Relaxed crystal structures

Na2Mg3F8 (C2/m), relaxed in r2SCAN+rVV10:
{"group": "C2/m", "cell": {"a": 10.895, "b": 6.068, "c": 5.124, "beta": 110.23}, "sites": [["Na", "4i", 0.2778, 0, 0.8446], ["Mg", "2a", 0, 0, 0], ["Mg", "4h", 0, 0.2613, 0.5], ["F", "4i", 0.099, 0, 0.411], ["F", "4i", 0.3935, 0, 0.5603], ["F", "8j", 0.106, 0.222, 0.8946]]}

NF3 (R3m), relaxed in r2SCAN+rVV10:
{"group": "R3m", "cell": {"a": 5.006, "c": 7.881}, "sites": [["N", "3a", 0, 0, 0], ["F", "9b", 0.1426, -0.1426, 0.0783]]}

NOF3 (R3m), relaxed in r2SCAN+rVV10:
{"group": "R3m", "cell": {"a": 6.013, "c": 6.623}, "sites": [["N", "3a", 0, 0, 0], ["O", "3a", 0, 0, -0.1739], ["F", "9b", 0.1226, -0.1226, 0.1008]]}

NF3 (I-43m), relaxed in r2SCAN+rVV10:
{"group": "I-43m", "cell": {"a": 7.682}, "sites": [["N", "8c", 0.1565, 0.1565, 0.1565], ["F", "24g", 0.1373, 0.1373, 0.3342]]}

NF3 (R3c), relaxed in r2SCAN+rVV10:
{"group": "R3c", "cell": {"a": 4.686, "c": 17.352}, "sites": [["N", "6a", 0, 0, 0], ["F", "18b", 0.026, 0.276, 0.4645]]}

NF3 (P213), relaxed in r2SCAN+rVV10:
{"group": "P2_13", "cell": {"a": 6.057}, "sites": [["N", "4a", 0.4242, 0.4242, 0.4242], ["F", "12b", 0.3342, 0.6225, 0.4924]]}

NF3 (P-3), relaxed in r2SCAN+rVV10:
{"group": "P-3", "cell": {"a": 4.62, "c": 5.799}, "sites": [["N", "2d", "1/3", "2/3", 0.3291], ["F", "6g", 0.6104, 0.6866, 0.2232]]}

NF3 (R3m), relaxed in r2SCAN:
{"group": "R3m", "cell": {"a": 7.61, "c": 3.646}, "sites": [["N", "3a", 0, 0, 0], ["F", "9b", 0.0938, 0.9062, 0.831]]}

NF3 (P63mc), relaxed in r2SCAN:
{"group": "P6_3mc", "cell": {"a": 5.233, "c": 5.082}, "sites": [["N", "2b", "1/3", "2/3", 0], ["F", "6c", 0.197, 0.803, 0.1217]]}
